Relaxed point defects in CaZr20N27Nb6 (C2/m)

Each is one defect in a periodic cell, named by the atoms that it adds and removes. Nearby atoms may have rearranged, and its site needn't be the most stable one. Unless it was free, the lattice is the bulk crystal's, which may come from another functional.

One N vacancy (Ca3N80Nb18Zr60), relaxed in r2SCAN:
161
Lattice="0 9.5143 0 8.2407 -4.7571 -0.0015 10.077 -14.2714 -24.3291" pbc="T T T"
Zr 12.819 -12.682 -24.265
Zr 10.084 -11.101 -24.264
Zr 15.555 -11.104 -24.273
Ca 12.816 -9.528 -24.3
Zr 10.081 -7.947 -24.271
Ca 10.079 -4.754 -24.31
N 17.336 -17.382 -22.976
N 14.626 -15.906 -22.958
N 11.992 -14.297 -22.974
N 17.411 -14.301 -22.969
N 14.624 -12.691 -22.97
N 17.372 -11.15 -22.968
N 14.711 -9.459 -22.975
N 11.926 -7.851 -22.975
N 11.877 -11.152 -22.847
Nb 16.473 -12.707 -21.658
Nb 16.494 -9.51 -21.655
Nb 13.736 -7.932 -21.652
Nb 10.991 -6.333 -21.655
Nb 16.469 -15.849 -21.65
Nb 13.754 -14.282 -21.649
Nb 10.944 -12.768 -21.605
Nb 13.821 -11.088 -21.642
Nb 10.96 -9.438 -21.639
N 14.694 -12.696 -20.332
N 9.13 -9.484 -20.33
N 14.698 -9.497 -20.332
N 11.899 -7.881 -20.331
N 14.649 -6.35 -20.319
N 9.157 -6.347 -20.31
N 11.904 -4.807 -20.332
N 9.118 -3.198 -20.332
Zr 12.804 -12.658 -19.015
Zr 10.11 -11.102 -19.014
Zr 12.811 -9.534 -18.999
Zr 15.572 -14.265 -18.922
Zr 15.544 -11.097 -18.938
Zr 10.09 -7.949 -18.937
Zr 15.576 -7.93 -18.931
Zr 12.818 -6.337 -18.929
Zr 10.092 -4.729 -18.927
N 13.745 -11.099 -17.69
N 10.988 -9.507 -17.688
N 8.25 -7.92 -17.696
N 13.737 -7.931 -17.692
N 10.986 -6.341 -17.695
N 8.249 -4.762 -17.695
N 13.734 -4.745 -17.694
N 10.991 -3.172 -17.683
N 8.256 -1.584 -17.695
Zr 14.652 -12.686 -16.267
Zr 11.907 -11.098 -16.279
Zr 9.16 -9.515 -16.266
Zr 14.653 -9.51 -16.265
Zr 11.91 -7.927 -16.264
Zr 9.16 -6.342 -16.257
Zr 11.91 -4.756 -16.263
Zr 9.158 -3.168 -16.263
Zr 14.654 -6.342 -16.243
N 13.741 -11.099 -14.859
N 10.991 -9.512 -14.858
N 13.737 -4.752 -14.85
N 10.991 -3.172 -14.858
N 8.245 -7.927 -14.842
N 13.737 -7.931 -14.849
N 10.991 -6.341 -14.84
N 8.246 -4.756 -14.842
N 8.248 -1.584 -14.848
Zr 12.82 -9.519 -13.507
Zr 10.081 -7.937 -13.52
Zr 7.318 -6.341 -13.518
Zr 12.824 -6.341 -13.514
Zr 10.08 -4.747 -13.52
Zr 7.33 -3.173 -13.513
Zr 12.821 -3.166 -13.504
Zr 10.083 -1.585 -13.506
Zr 7.329 0.002 -13.515
N 11.904 -11.098 -12.176
N 9.156 -9.504 -12.172
N 6.423 -7.928 -12.172
N 11.899 -7.921 -12.172
N 9.16 -6.343 -12.175
N 6.421 -4.757 -12.171
N 11.899 -4.764 -12.173
N 9.156 -3.18 -12.173
N 6.412 -1.584 -12.172
Zr 10.994 -9.521 -10.833
Zr 8.237 -7.932 -10.827
Zr 5.488 -6.342 -10.836
Zr 10.996 -6.34 -10.827
Zr 8.239 -4.751 -10.827
Zr 5.494 -3.174 -10.837
Zr 10.993 -3.164 -10.834
Zr 8.245 -1.585 -10.837
Zr 5.494 0.004 -10.835
N 10.073 -7.927 -9.487
N 7.328 -6.342 -9.484
N 4.581 -4.754 -9.477
N 10.074 -4.757 -9.485
N 7.326 -3.17 -9.482
N 4.58 -1.585 -9.482
N 10.072 -1.585 -9.477
N 7.327 0.001 -9.482
N 4.581 1.585 -9.475
Zr 9.158 -6.342 -8.071
Zr 6.41 -4.757 -8.071
Zr 3.664 -3.172 -8.07
Zr 9.158 -3.171 -8.071
Zr 6.411 -1.585 -8.07
Zr 3.664 0.001 -8.07
Zr 9.158 0 -8.071
Zr 6.411 1.586 -8.071
Zr 3.664 3.172 -8.069
N 10.072 -7.925 -6.646
N 7.328 -6.344 -6.645
N 4.581 -4.757 -6.642
N 10.075 -4.758 -6.645
N 7.326 -3.17 -6.647
N 4.578 -1.587 -6.645
N 10.074 -1.587 -6.643
N 7.329 0.001 -6.646
N 4.578 1.589 -6.641
Zr 8.242 -4.756 -5.415
Zr 5.496 -3.172 -5.403
Zr 2.749 -1.585 -5.4
Zr 8.243 -1.585 -5.401
Zr 5.497 0 -5.414
Zr 2.748 1.585 -5.399
Zr 8.241 1.584 -5.4
Zr 5.498 3.172 -5.398
Zr 2.749 4.758 -5.413
N 9.157 -6.343 -4.007
N 6.411 -4.758 -4.004
N 3.665 -3.172 -4.008
N 9.16 -3.169 -4.001
N 6.414 -1.587 -4.005
N 3.662 0.002 -4.005
N 9.158 -0.002 -4.003
N 6.412 1.588 -4.003
N 3.663 3.17 -4.001
Nb 7.335 -3.18 -2.676
Nb 4.584 -1.575 -2.683
Nb 1.82 0.004 -2.676
Nb 7.317 -0.001 -2.672
Nb 4.583 1.577 -2.672
Nb 1.835 3.179 -2.665
Nb 7.33 3.179 -2.674
Nb 4.568 4.756 -2.673
Nb 1.837 6.331 -2.673
N 6.456 -1.643 -1.356
N 3.593 0.01 -1.358
N 6.447 1.647 -1.35
N 6.348 4.747 -1.355
N 3.687 6.383 -1.36
N 0.941 7.869 -1.354
N 0.951 1.646 -1.344
N 3.694 3.114 -1.343
N 0.853 4.754 -1.343
Ca 5.49 -0.008 -0.017
Zr 5.491 6.335 -0.002
Zr 2.744 7.923 -0.001
